Relaxed structures from a DFT study of these cases:
- the reaction Al* + F* + HNMe2(g) → Al(NMe2)* + HF(g) at a top Al atom (originally bonded to 3 F and 3 O) on fluorinated α-Al2O3(0001), with 10.2 F per nm²
- the reaction Al(NMe2)* + 2 F* → Al vacancy + AlF2(NMe2)(g) at a top Al atom (originally bonded to 3 F and 3 O) on fluorinated α-Al2O3(0001), with 10.2 F per nm²
- the reaction Al* + 3 F* → Al vacancy + AlF3(g) at a top Al atom (originally bonded to 3 F and 3 O) on fluorinated α-Al2O3(0001), with 10.2 F per nm²
- the reaction Al* + 3 F* + HNMe2(g) → Al vacancy + AlF2(NMe2)(g) + HF(g) at a top Al atom (originally bonded to 3 F and 3 O) on fluorinated α-Al2O3(0001), with 10.2 F per nm²
- gaseous AlF2(NMe2)
- the reaction Al* + F* + Ga(NMe2)3(g) → Al(NMe2)* + GaF(NMe2)2(g) at a top Al atom (originally bonded to 3 F and 3 O) on fluorinated α-Al2O3(0001), with 10.2 F per nm²
- the reaction Al* + 3 F* + Ga(NMe2)3(g) → Al vacancy + AlF2(NMe2)(g) + GaF(NMe2)2(g) at a top Al atom (originally bonded to 3 F and 3 O) on fluorinated α-Al2O3(0001), with 10.2 F per nm²
- a top Al atom (originally bonded to 3 F and 3 O) carrying 1 NMe2 (the surface has 1 F fewer) on fluorinated α-Al2O3(0001), with 10.2 F per nm²

They can include metastable forms and reference structures, such as a clean host or a free molecule. Learned potentials proposed many of the starting structures, and made any amorphous part.

A slab (Al56C2F27H6NO70), relaxed in r2SCAN+rVV10 with the first 42 atoms held:
162
Lattice="12.5758 0 0 -6.2879 10.891 0 0 0 30" pbc="T T F"
F 8.126 1.446 6.001
F 3.639 3.002 6.001
F -0.848 4.56 6
F 7.23 6.113 6.001
F 2.74 7.672 6
F -1.755 9.225 6
F 6.331 10.783 6
Al 0.031 0.167 7.603
Al 8.114 1.724 7.604
Al 3.624 3.28 7.603
Al -0.867 4.836 7.604
Al 7.217 6.391 7.604
Al 2.726 7.947 7.604
Al -1.766 9.503 7.603
F 8.436 0.029 8.319
F 3.944 1.584 8.319
F -0.547 3.14 8.318
F 7.538 4.697 8.318
F 3.046 6.253 8.318
F -1.445 7.808 8.318
F 6.639 9.364 8.318
O 11.106 0.622 8.385
O 1.325 1.072 8.357
O 6.614 2.178 8.385
O 9.409 2.628 8.357
O 2.123 3.734 8.385
O 4.918 4.184 8.357
O -2.368 5.29 8.385
O 0.427 5.74 8.357
O 5.716 6.846 8.385
O -4.065 7.295 8.357
O 1.225 8.402 8.385
O 4.02 8.852 8.357
O -3.267 9.957 8.384
O -0.472 10.407 8.357
Al 5.508 1.033 9.221
Al 1.017 2.589 9.221
Al 9.102 4.145 9.221
Al 4.61 5.701 9.221
Al 0.118 7.257 9.221
Al -4.372 8.813 9.221
Al 3.712 10.369 9.221
Al 2.672 0.477 9.541
Al 10.75 2.032 9.534
Al 6.249 3.583 9.546
Al -2.726 6.693 9.539
Al 5.358 8.246 9.538
Al 0.867 9.806 9.538
Al 1.765 5.133 9.551
O 4.299 0.106 10.471
O 6.815 0.521 10.491
O 9.615 0.904 10.469
O -0.203 1.669 10.464
O 2.324 2.083 10.494
O 5.125 2.452 10.479
O 7.876 3.229 10.455
O 10.413 3.642 10.484
O 0.625 4.01 10.482
O 3.386 4.777 10.467
O 5.915 5.198 10.475
O 8.713 5.572 10.472
O -1.107 6.336 10.468
O 1.42 6.75 10.485
O 4.221 7.124 10.466
O 6.987 7.893 10.46
O -3.062 8.307 10.483
O -0.266 8.684 10.474
O 2.496 9.44 10.463
O 5.019 9.863 10.486
O -4.75 10.242 10.467
Al 0.028 0.017 11.273
Al 8.085 1.576 11.283
Al 3.611 3.125 11.333
Al -0.892 4.686 11.314
Al 7.184 6.232 11.299
Al 2.712 7.773 11.293
Al -1.778 9.346 11.284
Al 5.386 1.048 11.85
Al 0.904 2.607 11.834
Al 8.941 4.185 11.813
Al 4.468 5.686 11.829
Al -0.008 7.236 11.82
Al -4.485 8.799 11.808
Al 3.586 10.351 11.794
O 8.378 0.138 12.633
O 11.186 0.508 12.615
O 9.169 2.53 12.591
O 4.703 4.055 12.631
O 0.201 5.594 12.635
O 5.771 6.739 12.615
O 8.306 7.155 12.627
O 1.28 8.291 12.621
O 3.799 8.707 12.642
O 6.58 9.475 12.621
O -3.195 9.85 12.617
O 1.077 0.961 12.668
O 3.872 1.671 12.658
O 6.695 2.049 12.665
O -0.63 3.214 12.683
O 2.193 3.601 12.662
O 7.435 4.803 12.651
O -2.302 5.136 12.665
O 2.956 6.353 12.662
O -1.513 7.909 12.658
O -0.675 10.279 12.699
Al 10.719 2.102 13.394
Al 2.704 0.553 13.544
Al 5.448 8.322 13.543
Al 0.963 9.887 13.518
Al -2.663 6.772 13.61
Al 6.292 3.67 13.669
Al 1.809 5.188 13.661
Al 8.037 1.616 13.899
Al -0.951 4.647 13.94
Al 7.108 6.24 13.889
Al 2.595 7.761 13.882
Al -1.876 9.314 13.873
Al 6.212 10.844 13.869
Al 3.545 3.11 13.955
F 7.004 0.389 14.705
O 9.624 1.097 14.713
F 5.107 2.734 14.731
F 8.713 5.689 14.675
O 1.48 6.679 14.749
O 6.801 7.783 14.725
O -3.007 8.235 14.736
O 5.077 9.715 14.679
F -2.243 10.797 14.722
O 2.498 1.931 14.78
O 7.719 3.107 14.803
F 0.584 4.255 14.756
O 3.202 4.656 14.782
O 6.004 5.149 14.763
O -1.316 6.184 14.785
F 4.161 7.251 14.801
F -0.333 8.828 14.817
O 2.264 9.295 14.768
O 10.52 3.454 14.872
O -4.842 10.54 14.899
O -0.425 1.43 15.026
Al 3.577 10.275 15.321
Al 4.491 5.556 15.521
Al -0.025 7.11 15.509
Al -4.526 8.789 15.455
Al 1.244 1.304 15.747
Al 8.906 4.028 15.716
Al 10.678 1.829 16.023
N 10.309 0.143 17.008
F 9.61 2.796 16.989
F 8.493 5.003 16.987
F 4.43 5.881 17.127
F -0.019 7.39 17.123
F -4.548 8.963 17.096
H 5.967 10.18 17.201
H 8.25 0.674 17.277
F 0.952 1.621 17.338
C 9.076 0.246 17.848
C 5.071 10.339 17.795
H 4.713 9.36 18.124
H 2.495 10.142 18.19
H 11.629 0.036 18.674
H 9.251 0.879 18.718

A slab (Al56C2F27H6NO70), relaxed in r2SCAN+rVV10 with the first 42 atoms held:
162
Lattice="12.5758 0 0 -6.2879 10.891 0 0 0 30" pbc="T T F"
F 8.126 1.446 6.001
F 3.639 3.002 6.001
F -0.848 4.56 6
F 7.23 6.113 6.001
F 2.74 7.672 6
F -1.755 9.225 6
F 6.331 10.783 6
Al 0.031 0.167 7.603
Al 8.114 1.724 7.604
Al 3.624 3.28 7.603
Al -0.867 4.836 7.604
Al 7.217 6.391 7.604
Al 2.726 7.947 7.604
Al -1.766 9.503 7.603
F 8.436 0.029 8.319
F 3.944 1.584 8.319
F -0.547 3.14 8.318
F 7.538 4.697 8.318
F 3.046 6.253 8.318
F -1.445 7.808 8.318
F 6.639 9.364 8.318
O 11.106 0.622 8.385
O 1.325 1.072 8.357
O 6.614 2.178 8.385
O 9.409 2.628 8.357
O 2.123 3.734 8.385
O 4.918 4.184 8.357
O -2.368 5.29 8.385
O 0.427 5.74 8.357
O 5.716 6.846 8.385
O -4.065 7.295 8.357
O 1.225 8.402 8.385
O 4.02 8.852 8.357
O -3.267 9.957 8.384
O -0.472 10.407 8.357
Al 5.508 1.033 9.221
Al 1.017 2.589 9.221
Al 9.102 4.145 9.221
Al 4.61 5.701 9.221
Al 0.118 7.257 9.221
Al -4.372 8.813 9.221
Al 3.712 10.369 9.221
Al 2.668 0.476 9.544
Al 10.751 2.03 9.538
Al 6.246 3.581 9.547
Al 1.768 5.134 9.546
Al -2.727 6.692 9.54
Al 5.358 8.247 9.542
Al 0.869 9.807 9.537
O 4.297 0.105 10.47
O 6.816 0.518 10.483
O 9.613 0.904 10.467
O -0.205 1.67 10.459
O 2.323 2.083 10.489
O 5.119 2.451 10.475
O 7.875 3.234 10.457
O 10.409 3.65 10.486
O 0.628 4.012 10.474
O 3.386 4.781 10.464
O 5.918 5.195 10.48
O 8.712 5.573 10.48
O -1.109 6.334 10.469
O 1.421 6.754 10.486
O 4.222 7.124 10.467
O 6.991 7.885 10.471
O -3.065 8.301 10.49
O -0.267 8.684 10.471
O 2.498 9.441 10.464
O 5.021 9.862 10.484
O -4.753 10.236 10.466
Al 0.026 0.018 11.283
Al 8.082 1.576 11.278
Al 3.603 3.124 11.333
Al -0.88 4.68 11.301
Al 7.184 6.227 11.305
Al 2.715 7.778 11.3
Al -1.779 9.349 11.284
Al 5.371 1.044 11.847
Al 0.901 2.602 11.835
Al 8.948 4.176 11.81
Al 4.46 5.691 11.827
Al 0.004 7.246 11.809
Al -4.49 8.798 11.818
Al 3.59 10.354 11.798
O 8.378 0.138 12.634
O 11.182 0.5 12.616
O 1.072 0.952 12.647
O 6.689 2.041 12.637
O 9.18 2.528 12.594
O 2.189 3.61 12.649
O 4.695 4.057 12.62
O 0.195 5.605 12.625
O 5.769 6.734 12.619
O -1.498 7.923 12.646
O 1.284 8.298 12.624
O 3.801 8.707 12.642
O 6.573 9.465 12.626
O -3.194 9.845 12.616
O 3.857 1.668 12.657
O -0.632 3.222 12.664
O 7.455 4.806 12.689
O -2.33 5.153 12.694
O 2.956 6.361 12.665
O 8.314 7.136 12.668
O -0.677 10.282 12.698
Al 10.745 2.081 13.445
Al 0.964 9.886 13.529
Al 2.677 0.548 13.558
Al 6.247 3.652 13.635
Al -2.623 6.809 13.574
Al 5.438 8.332 13.558
Al 1.814 5.202 13.656
Al 8.042 1.584 13.873
Al -0.924 4.663 13.912
Al 7.073 6.235 13.898
Al 2.601 7.788 13.897
Al -1.875 9.334 13.875
Al 6.209 10.842 13.887
Al 3.507 3.096 13.96
F 6.987 0.392 14.696
F 5.078 2.725 14.717
O 7.64 3.078 14.745
F 0.593 4.278 14.737
O 1.478 6.696 14.75
O 6.791 7.773 14.728
O -3.003 8.225 14.723
O 5.059 9.72 14.699
F -2.247 10.805 14.726
O 9.624 1.173 14.75
O 2.447 1.933 14.765
O 10.55 3.47 14.796
O 3.19 4.654 14.777
O 5.984 5.132 14.766
O -1.326 6.191 14.775
F 4.155 7.245 14.811
F -0.33 8.833 14.811
O 2.285 9.333 14.77
O -4.83 10.512 14.867
O -0.416 1.398 15.002
F 8.635 5.618 15.006
Al 8.95 3.93 15.412
Al -4.53 8.792 15.445
Al 3.582 10.359 15.357
Al 4.471 5.55 15.522
Al -0.029 7.111 15.512
Al 1.235 1.286 15.799
Al 10.794 1.974 16.194
F 9.327 3.114 16.883
N 10.231 0.251 17.047
F 4.457 5.847 17.133
F -0.058 7.399 17.122
F -4.557 8.784 17.09
H 8.176 0.823 17.217
F -0.677 2.708 17.211
H 5.873 10.281 17.344
F 1.487 1.061 17.396
C 8.976 0.412 17.837
C 4.973 10.512 17.912
H 2.362 10.335 18.225
H 4.593 9.579 18.336
H 11.541 0.295 18.722
H 9.136 1.088 18.68

A slab (Al56C2F27H6NO70), relaxed in r2SCAN+rVV10 with the first 42 atoms held:
162
Lattice="12.5758 0 0 -6.2879 10.891 0 0 0 30" pbc="T T F"
F 8.126 1.446 6.001
F 3.639 3.002 6.001
F -0.848 4.56 6
F 7.23 6.113 6.001
F 2.74 7.672 6
F -1.755 9.225 6
F 6.331 10.783 6
Al 0.031 0.167 7.603
Al 8.114 1.724 7.604
Al 3.624 3.28 7.603
Al -0.867 4.836 7.604
Al 7.217 6.391 7.604
Al 2.726 7.947 7.604
Al -1.766 9.503 7.603
F 8.436 0.029 8.319
F 3.944 1.584 8.319
F -0.547 3.14 8.318
F 7.538 4.697 8.318
F 3.046 6.253 8.318
F -1.445 7.808 8.318
F 6.639 9.364 8.318
O 11.106 0.622 8.385
O 1.325 1.072 8.357
O 6.614 2.178 8.385
O 9.409 2.628 8.357
O 2.123 3.734 8.385
O 4.918 4.184 8.357
O -2.368 5.29 8.385
O 0.427 5.74 8.357
O 5.716 6.846 8.385
O -4.065 7.295 8.357
O 1.225 8.402 8.385
O 4.02 8.852 8.357
O -3.267 9.957 8.384
O -0.472 10.407 8.357
Al 5.508 1.033 9.221
Al 1.017 2.589 9.221
Al 9.102 4.145 9.221
Al 4.61 5.701 9.221
Al 0.118 7.257 9.221
Al -4.372 8.813 9.221
Al 3.712 10.369 9.221
Al 2.668 0.476 9.544
Al 10.75 2.03 9.533
Al 1.77 5.135 9.545
Al -2.728 6.693 9.54
Al 5.36 8.245 9.539
Al 0.868 9.808 9.539
Al 6.245 3.58 9.551
O 4.297 0.108 10.475
O 6.815 0.518 10.487
O 9.609 0.903 10.463
O -0.206 1.672 10.452
O 2.325 2.086 10.491
O 5.117 2.451 10.485
O 7.875 3.232 10.461
O 10.409 3.649 10.483
O 0.631 4.015 10.469
O 3.386 4.781 10.467
O 5.919 5.193 10.48
O 8.712 5.571 10.479
O -1.108 6.338 10.467
O 1.422 6.757 10.489
O 4.223 7.123 10.469
O 6.993 7.882 10.468
O -3.063 8.302 10.49
O -0.266 8.688 10.476
O 2.496 9.438 10.468
O 5.019 9.857 10.475
O -4.753 10.234 10.46
Al 0.025 0.016 11.266
Al 8.082 1.575 11.277
Al 3.602 3.127 11.346
Al -0.877 4.681 11.288
Al 7.186 6.226 11.306
Al 2.718 7.775 11.302
Al -1.783 9.352 11.29
Al 0.908 2.599 11.829
Al 8.951 4.175 11.814
Al 4.462 5.687 11.828
Al 0.004 7.256 11.811
Al -4.485 8.799 11.817
Al 3.587 10.348 11.788
Al 5.359 1.05 11.862
O 8.384 0.14 12.643
O 11.177 0.483 12.585
O 1.072 0.946 12.626
O 6.689 2.044 12.648
O 9.192 2.525 12.601
O -0.625 3.234 12.642
O 4.695 4.057 12.627
O 0.2 5.615 12.623
O 5.77 6.727 12.619
O 1.285 8.308 12.64
O 3.8 8.705 12.648
O 6.569 9.454 12.607
O -3.196 9.849 12.619
O 3.842 1.668 12.686
O 2.186 3.615 12.652
O 7.457 4.801 12.691
O -2.326 5.159 12.686
O 2.957 6.365 12.669
O 8.314 7.134 12.664
O -1.495 7.93 12.652
O -0.677 10.29 12.712
Al 10.784 2.067 13.418
Al 0.962 9.897 13.535
Al 2.643 0.549 13.609
Al 6.245 3.653 13.646
Al -2.63 6.816 13.577
Al 5.447 8.323 13.55
Al 1.817 5.21 13.654
Al 8.048 1.598 13.872
Al -0.922 4.678 13.886
Al 7.084 6.232 13.903
Al 2.607 7.795 13.905
Al -1.886 9.345 13.88
Al 6.228 10.825 13.855
Al 3.484 3.086 13.982
F 6.998 0.4 14.705
F 5.067 2.731 14.733
F 0.585 4.292 14.737
O 6.792 7.773 14.721
O -3.006 8.232 14.722
O 5.068 9.714 14.688
F -2.259 10.816 14.739
O 9.618 1.185 14.766
O -0.459 1.408 14.849
O 2.382 1.957 14.794
O 7.654 3.08 14.765
O -2 3.483 14.791
O 3.184 4.659 14.781
O 5.989 5.131 14.771
O -1.329 6.193 14.769
O 1.479 6.707 14.754
F 4.154 7.241 14.824
F -0.332 8.839 14.835
O 2.302 9.347 14.797
O -4.85 10.509 14.851
F 8.644 5.617 14.988
Al 3.612 10.382 15.311
Al 8.967 3.928 15.454
Al 4.474 5.545 15.522
Al -0.036 7.116 15.502
Al -4.537 8.806 15.454
Al 1.13 1.389 15.872
Al 10.848 2.037 16.095
F 10.45 0.306 16.818
F -0.241 2.448 16.938
N 9.504 3.14 17.087
F 4.474 5.79 17.143
F -0.092 7.285 17.131
F -4.524 8.66 17.092
H 7.922 1.729 17.198
F 1.644 0.808 17.325
H -1.637 4.69 17.428
C 8.469 2.405 17.855
C 10.201 4.11 17.986
H 7.755 3.1 18.302
H 9.478 4.799 18.43
H 8.936 1.826 18.654
H -1.853 3.583 18.786
